Relaxed structures from a DFT study of O at the coincidence interface of Mo(110) with N-terminated TiN(111)

They can include metastable forms and reference structures, such as a clean host or a free molecule. Learned potentials proposed many of the starting structures, and made any amorphous part.

A slab (Mo83N52OTi39), relaxed in r2SCAN with the first 40 atoms held:
175
Lattice="7.2762 2.5725 0 -1.819 12.8626 0 0 0 32.88" pbc="T T F"
Ti 1.447 0.794 12.41
Ti 2.827 3.326 12.444
Ti 5.783 3.336 12.438
Ti 1.125 11.125 12.406
Ti 4.052 11.103 12.439
Ti 2.544 13.684 12.387
Ti 5.472 13.695 12.376
Ti -0.108 3.313 12.483
Ti 4.223 5.902 12.506
Ti -0.28 8.522 12.495
Ti 5.615 8.504 12.55
Ti 1.272 5.947 12.568
Ti 2.655 8.497 12.605
N 1.364 2.379 13.618
N 4.292 2.438 13.577
N 1.12 12.862 13.637
N 5.439 15.36 13.578
N 2.763 4.922 13.72
N 5.657 4.893 13.733
N -0.326 10.363 13.742
N 4.077 12.933 13.737
N -0.099 4.889 13.768
N 4.308 7.502 13.803
N 2.532 10.395 13.789
N 5.403 10.395 13.829
N 1.118 7.726 13.937
Mo 1.327 3.854 15.044
Mo 4.039 3.883 15.068
Mo 5.771 6.43 15.09
Mo 2.882 6.502 15.072
Mo 1.113 11.383 15.127
Mo 5.624 13.909 15.115
Mo 2.06 1.147 15.241
Mo 6.667 3.719 15.226
Mo -0.511 8.806 15.199
Mo 3.935 11.397 15.161
Mo 2.918 13.994 15.183
Mo 0.17 6.25 15.302
Mo 4.79 8.903 15.285
Mo 2.164 9.014 15.379
O 1.379 1.708 5.664
N 1.332 2.806 6.389
N 4.259 2.496 6.48
N 5.712 5.077 6.519
N -0.303 10.161 6.53
N 1.109 12.689 6.521
N 4.032 12.749 6.521
N 5.39 15.263 6.525
N -0.187 5.106 6.614
N 2.781 5.117 6.598
N 1.235 7.629 6.592
N 4.18 7.643 6.59
N 2.64 10.169 6.56
N 5.57 10.193 6.575
Ti -0.1 1.627 7.193
Ti 2.8 1.616 7.15
Ti 4.23 4.203 7.306
Ti -0.39 11.871 7.282
Ti 2.563 11.884 7.32
Ti 5.495 11.904 7.328
Ti 3.925 14.453 7.279
Ti 1.294 4.276 7.442
Ti -0.236 6.8 7.404
Ti 2.712 6.802 7.4
Ti 5.643 6.794 7.371
Ti 1.167 9.335 7.356
Ti 4.109 9.345 7.379
N 1.425 0.821 8.757
N 2.82 3.384 8.848
N 5.77 3.379 8.796
N 2.544 13.643 8.803
N 5.493 13.62 8.831
N -0.117 3.375 8.879
N 1.288 5.945 8.929
N 4.228 5.937 8.908
N -0.247 8.481 8.908
N 2.695 8.488 8.929
N 5.623 8.495 8.93
N 1.16 11.04 8.858
N 4.095 11.044 8.885
Ti 1.378 2.455 9.922
Ti 4.317 2.475 9.935
Ti 1.103 12.772 9.943
Ti 5.437 15.34 9.937
Ti 5.714 5.047 9.957
Ti 2.77 5.06 10.031
Ti -0.305 10.2 9.987
Ti 2.64 10.193 10.024
Ti 4.029 12.773 9.962
Ti -0.169 5.071 10.085
Ti 1.249 7.632 10.099
Ti 4.18 7.641 10.091
Ti 5.587 10.202 10.056
N -0.062 1.632 11.189
N 2.874 1.641 11.166
N 4.279 4.202 11.226
N -0.347 11.938 11.171
N 2.586 11.937 11.207
N 5.523 11.936 11.247
N 3.992 14.507 11.162
N 1.33 4.203 11.277
N -0.211 6.778 11.338
N 2.73 6.773 11.342
N 5.669 6.768 11.306
N 1.193 9.36 11.3
N 4.12 9.352 11.335
Mo 2.981 2.505 17.338
Mo 5.727 2.488 17.34
Mo 0.258 2.51 17.375
Mo 2.098 5.072 17.388
Mo 4.807 5.089 17.383
Mo -0.625 12.754 17.373
Mo 2.093 12.762 17.406
Mo 4.814 12.761 17.417
Mo -0.646 5.046 17.468
Mo 1.176 7.621 17.493
Mo 3.908 7.617 17.484
Mo 0.253 10.206 17.453
Mo 2.998 10.227 17.518
Mo 5.718 10.214 17.491
Mo 2.081 1.204 19.626
Mo 1.198 3.769 19.638
Mo 3.92 3.772 19.625
Mo 6.64 3.774 19.618
Mo 2.975 14.067 19.646
Mo 0.272 6.334 19.681
Mo 3.006 6.338 19.663
Mo 5.738 6.333 19.656
Mo -0.661 8.913 19.677
Mo 2.076 8.918 19.694
Mo 4.814 8.909 19.696
Mo -1.582 11.499 19.651
Mo 1.143 11.496 19.661
Mo 3.88 11.499 19.678
Mo 0.257 2.48 21.862
Mo 2.98 2.484 21.876
Mo 5.706 2.479 21.882
Mo 2.089 5.042 21.886
Mo -0.64 5.051 21.89
Mo 4.81 5.052 21.865
Mo 1.178 7.625 21.895
Mo 3.906 7.624 21.896
Mo 0.264 10.214 21.882
Mo 2.992 10.205 21.888
Mo 5.72 10.212 21.902
Mo -0.656 12.783 21.864
Mo 2.082 12.801 21.882
Mo 4.812 12.787 21.885
Mo 2.1 1.181 24.104
Mo 1.189 3.773 24.11
Mo 3.934 3.758 24.126
Mo 6.637 3.785 24.05
Mo 0.265 6.341 24.138
Mo 3 6.341 24.139
Mo 5.741 6.341 24.149
Mo -0.665 8.912 24.115
Mo 4.805 8.911 24.143
Mo -1.582 11.518 24.119
Mo 1.155 11.48 24.061
Mo 3.862 11.506 24.133
Mo 2.988 14.063 24.146
Mo 2.062 8.915 24.155
Mo 0.353 2.43 26.23
Mo 3.062 2.568 26.189
Mo 4.873 5.045 26.21
Mo 2.109 5.059 26.234
Mo 0.164 10.25 26.234
Mo 2.925 10.21 26.214
Mo 5.691 10.195 26.235
Mo 4.738 12.68 26.199
Mo -0.637 5.043 26.259
Mo 1.166 7.636 26.257
Mo 3.904 7.625 26.257
Mo 0.592 12.751 26.401
Mo 5.357 15.373 26.404

A slab (Mo83N52OTi39), relaxed in r2SCAN with the first 40 atoms held:
175
Lattice="7.2762 2.5725 0 -1.819 12.8626 0 0 0 32.88" pbc="T T F"
Ti 1.447 0.794 12.41
Ti 2.827 3.326 12.444
Ti 5.783 3.336 12.438
Ti 1.125 11.125 12.406
Ti 4.052 11.103 12.439
Ti 2.544 13.684 12.387
Ti 5.472 13.695 12.376
Ti -0.108 3.313 12.483
Ti 4.223 5.902 12.506
Ti -0.28 8.522 12.495
Ti 5.615 8.504 12.55
Ti 1.272 5.947 12.568
Ti 2.655 8.497 12.605
N 1.364 2.379 13.618
N 4.292 2.438 13.577
N 1.12 12.862 13.637
N 5.439 15.36 13.578
N 2.763 4.922 13.72
N 5.657 4.893 13.733
N -0.326 10.363 13.742
N 4.077 12.933 13.737
N -0.099 4.889 13.768
N 4.308 7.502 13.803
N 2.532 10.395 13.789
N 5.403 10.395 13.829
N 1.118 7.726 13.937
Mo 1.327 3.854 15.044
Mo 4.039 3.883 15.068
Mo 5.771 6.43 15.09
Mo 2.882 6.502 15.072
Mo 1.113 11.383 15.127
Mo 5.624 13.909 15.115
Mo 2.06 1.147 15.241
Mo 6.667 3.719 15.226
Mo -0.511 8.806 15.199
Mo 3.935 11.397 15.161
Mo 2.918 13.994 15.183
Mo 0.17 6.25 15.302
Mo 4.79 8.903 15.285
Mo 2.164 9.014 15.379
O 5.643 5.855 5.434
N 5.73 4.962 6.375
N 1.346 2.496 6.533
N 4.304 2.499 6.521
N -0.299 10.183 6.531
N 1.094 12.768 6.499
N 4.034 12.764 6.517
N 5.433 15.343 6.513
N -0.125 5.101 6.582
N 2.796 5.069 6.58
N 1.23 7.632 6.599
N 4.11 7.672 6.588
N 2.635 10.192 6.56
N 5.574 10.196 6.583
Ti 5.633 6.788 7.209
Ti 2.842 1.6 7.278
Ti -0.373 11.889 7.287
Ti 2.561 11.905 7.303
Ti 5.501 11.909 7.327
Ti 3.958 14.467 7.29
Ti -0.041 1.577 7.356
Ti 1.302 4.203 7.354
Ti 4.186 4.162 7.38
Ti -0.234 6.787 7.405
Ti 2.698 6.788 7.403
Ti 1.165 9.342 7.359
Ti 4.1 9.359 7.391
N 1.436 0.796 8.803
N 2.825 3.377 8.849
N 5.766 3.387 8.808
N 1.155 11.054 8.845
N 2.552 13.646 8.805
N 5.496 13.633 8.823
N -0.117 3.365 8.854
N 1.289 5.929 8.923
N 4.23 5.934 8.878
N -0.246 8.484 8.901
N 2.687 8.488 8.922
N 5.623 8.499 8.911
N 4.089 11.053 8.876
Ti 5.706 5.062 9.95
Ti 1.381 2.474 9.962
Ti 4.326 2.476 9.974
Ti -0.171 5.059 10.046
Ti 2.76 5.062 10.02
Ti -0.304 10.199 9.988
Ti 2.64 10.193 10.026
Ti 1.101 12.772 9.952
Ti 4.033 12.773 9.966
Ti 5.439 15.338 9.968
Ti 1.247 7.632 10.103
Ti 4.182 7.637 10.076
Ti 5.587 10.202 10.05
N -0.066 1.636 11.197
N 2.874 1.638 11.179
N 4.277 4.207 11.227
N -0.344 11.933 11.179
N 2.588 11.935 11.208
N 5.525 11.934 11.244
N 3.994 14.503 11.173
N 1.327 4.206 11.274
N -0.212 6.775 11.332
N 2.73 6.775 11.338
N 5.67 6.77 11.296
N 1.193 9.358 11.296
N 4.12 9.35 11.328
Mo 2.981 2.506 17.338
Mo 5.728 2.489 17.34
Mo 0.259 2.511 17.375
Mo 2.099 5.073 17.388
Mo 4.807 5.091 17.383
Mo -0.624 12.755 17.373
Mo 2.094 12.763 17.407
Mo 4.815 12.762 17.417
Mo -0.646 5.048 17.469
Mo 1.176 7.623 17.494
Mo 3.909 7.619 17.485
Mo 0.254 10.207 17.453
Mo 2.999 10.229 17.519
Mo 5.719 10.215 17.492
Mo 2.083 1.206 19.626
Mo 1.2 3.771 19.638
Mo 3.922 3.774 19.625
Mo 6.641 3.777 19.618
Mo 2.977 14.07 19.646
Mo 0.274 6.337 19.682
Mo 3.008 6.34 19.664
Mo 5.739 6.336 19.656
Mo -0.66 8.916 19.677
Mo 2.078 8.92 19.694
Mo 4.816 8.911 19.697
Mo -1.58 11.501 19.652
Mo 1.145 11.499 19.662
Mo 3.882 11.502 19.678
Mo 0.26 2.484 21.862
Mo 2.982 2.488 21.877
Mo 5.708 2.482 21.882
Mo 2.092 5.046 21.887
Mo -0.638 5.055 21.89
Mo 4.813 5.056 21.865
Mo 1.18 7.629 21.895
Mo 3.909 7.628 21.897
Mo 0.266 10.218 21.882
Mo 2.994 10.209 21.888
Mo 5.723 10.216 21.902
Mo -0.653 12.787 21.865
Mo 2.085 12.805 21.882
Mo 4.814 12.791 21.886
Mo 2.103 1.186 24.104
Mo 1.192 3.777 24.11
Mo 3.937 3.763 24.126
Mo 6.639 3.79 24.05
Mo 0.269 6.346 24.139
Mo 3.003 6.346 24.139
Mo 5.744 6.346 24.149
Mo -0.662 8.916 24.115
Mo 4.808 8.916 24.143
Mo -1.579 11.523 24.119
Mo 1.158 11.485 24.061
Mo 3.865 11.511 24.133
Mo 2.991 14.068 24.146
Mo 2.065 8.92 24.155
Mo 0.357 2.436 26.23
Mo 3.067 2.575 26.189
Mo 2.113 5.064 26.235
Mo 4.877 5.051 26.211
Mo 2.928 10.216 26.214
Mo 5.694 10.201 26.235
Mo 0.167 10.257 26.235
Mo 4.741 12.687 26.198
Mo -0.633 5.05 26.26
Mo 1.169 7.642 26.258
Mo 3.908 7.631 26.258
Mo 0.596 12.757 26.402
Mo 5.361 15.379 26.404

A slab (Mo83N52OTi39), relaxed in r2SCAN with the first 40 atoms held:
175
Lattice="7.2762 2.5725 0 -1.819 12.8626 0 0 0 32.88" pbc="T T F"
Ti 1.447 0.794 12.41
Ti 2.827 3.326 12.444
Ti 5.783 3.336 12.438
Ti 1.125 11.125 12.406
Ti 4.052 11.103 12.439
Ti 2.544 13.684 12.387
Ti 5.472 13.695 12.376
Ti -0.108 3.313 12.483
Ti 4.223 5.902 12.506
Ti -0.28 8.522 12.495
Ti 5.615 8.504 12.55
Ti 1.272 5.947 12.568
Ti 2.655 8.497 12.605
N 1.364 2.379 13.618
N 4.292 2.438 13.577
N 1.12 12.862 13.637
N 5.439 15.36 13.578
N 2.763 4.922 13.72
N 5.657 4.893 13.733
N -0.326 10.363 13.742
N 4.077 12.933 13.737
N -0.099 4.889 13.768
N 4.308 7.502 13.803
N 2.532 10.395 13.789
N 5.403 10.395 13.829
N 1.118 7.726 13.937
Mo 1.327 3.854 15.044
Mo 4.039 3.883 15.068
Mo 5.771 6.43 15.09
Mo 2.882 6.502 15.072
Mo 1.113 11.383 15.127
Mo 5.624 13.909 15.115
Mo 2.06 1.147 15.241
Mo 6.667 3.719 15.226
Mo -0.511 8.806 15.199
Mo 3.935 11.397 15.161
Mo 2.918 13.994 15.183
Mo 0.17 6.25 15.302
Mo 4.79 8.903 15.285
Mo 2.164 9.014 15.379
O 3.922 14.457 3.83
Ti 3.925 14.469 5.445
N -1.809 12.807 6.33
N 4.234 2.552 6.353
N 4.028 12.7 6.371
N 1.354 2.506 6.534
N 5.703 5.088 6.531
N -0.312 10.209 6.521
N 1.091 12.786 6.488
N -0.183 5.087 6.585
N 2.754 5.087 6.565
N 1.229 7.647 6.598
N 4.166 7.645 6.592
N 2.628 10.201 6.567
N 5.566 10.206 6.578
Ti -0.119 1.547 7.216
Ti 2.896 1.638 7.219
Ti 4.253 4.149 7.244
Ti -0.456 11.941 7.207
Ti 2.587 11.977 7.25
Ti 1.296 4.191 7.321
Ti 5.639 6.776 7.348
Ti 1.154 9.371 7.343
Ti 5.447 11.971 7.263
Ti -0.244 6.795 7.374
Ti 2.702 6.775 7.367
Ti 4.098 9.361 7.363
N 1.397 0.776 8.795
N 2.829 3.364 8.836
N -0.118 3.389 8.904
N 5.755 3.429 8.876
N 1.294 5.933 8.934
N 4.216 5.955 8.925
N -0.229 8.469 8.925
N 2.697 8.492 8.936
N 5.627 8.502 8.934
N 1.164 11.033 8.877
N 4.095 11.066 8.862
N 2.504 13.615 8.851
N 5.545 13.594 8.868
Ti 1.364 2.439 9.92
Ti 4.332 2.429 9.857
Ti 5.703 5.049 9.947
Ti 1.087 12.731 9.935
Ti 4.026 12.783 9.889
Ti 5.405 15.304 9.858
Ti 2.771 5.046 9.987
Ti -0.296 10.179 9.976
Ti 2.643 10.2 10.014
Ti 5.6 10.206 10.044
Ti -0.156 5.065 10.051
Ti 1.257 7.632 10.091
Ti 4.179 7.649 10.078
N 3.989 14.502 11.148
N -0.065 1.629 11.194
N 2.875 1.64 11.161
N 4.27 4.203 11.229
N -0.357 11.937 11.176
N 2.591 11.938 11.202
N 5.517 11.936 11.242
N 1.332 4.197 11.269
N -0.208 6.777 11.336
N 2.734 6.768 11.341
N 5.67 6.775 11.31
N 1.2 9.354 11.302
N 4.125 9.354 11.331
Mo 2.982 2.509 17.339
Mo 5.728 2.491 17.34
Mo 0.259 2.512 17.377
Mo 2.099 5.074 17.389
Mo 4.808 5.091 17.384
Mo -0.625 12.758 17.374
Mo 2.093 12.764 17.407
Mo 4.814 12.763 17.417
Mo -0.645 5.048 17.469
Mo 1.176 7.623 17.492
Mo 3.909 7.619 17.485
Mo 0.253 10.208 17.452
Mo 2.998 10.23 17.518
Mo 5.718 10.216 17.491
Mo 2.082 1.207 19.627
Mo 1.199 3.772 19.638
Mo 3.922 3.775 19.626
Mo 6.641 3.778 19.619
Mo 2.976 14.071 19.646
Mo 0.273 6.339 19.682
Mo 3.007 6.342 19.664
Mo 5.739 6.337 19.657
Mo -0.66 8.917 19.677
Mo 2.078 8.922 19.693
Mo 4.815 8.913 19.696
Mo -1.581 11.502 19.651
Mo 1.144 11.5 19.661
Mo 3.881 11.503 19.678
Mo 0.26 2.486 21.863
Mo 2.982 2.49 21.877
Mo 5.708 2.484 21.882
Mo 2.091 5.048 21.887
Mo -0.638 5.057 21.89
Mo 4.813 5.057 21.865
Mo 1.18 7.63 21.895
Mo 3.908 7.63 21.897
Mo 0.266 10.219 21.881
Mo 2.993 10.21 21.888
Mo 5.722 10.218 21.902
Mo -0.654 12.788 21.865
Mo 2.084 12.806 21.882
Mo 4.814 12.792 21.886
Mo 2.102 1.186 24.106
Mo 1.192 3.779 24.111
Mo 3.936 3.764 24.126
Mo 6.639 3.791 24.05
Mo 0.269 6.347 24.138
Mo 3.003 6.348 24.139
Mo 5.744 6.347 24.149
Mo -0.661 8.918 24.115
Mo 4.808 8.918 24.143
Mo -1.58 11.522 24.118
Mo 1.158 11.486 24.061
Mo 3.864 11.512 24.134
Mo 2.99 14.069 24.146
Mo 2.065 8.922 24.155
Mo 0.359 2.44 26.232
Mo 3.068 2.579 26.19
Mo 2.113 5.066 26.235
Mo 4.878 5.053 26.211
Mo 2.929 10.217 26.214
Mo 5.695 10.204 26.234
Mo 0.169 10.259 26.233
Mo 4.743 12.691 26.198
Mo -0.633 5.051 26.26
Mo 1.169 7.644 26.257
Mo 3.908 7.633 26.258
Mo 0.604 12.76 26.403
Mo 5.367 15.383 26.403
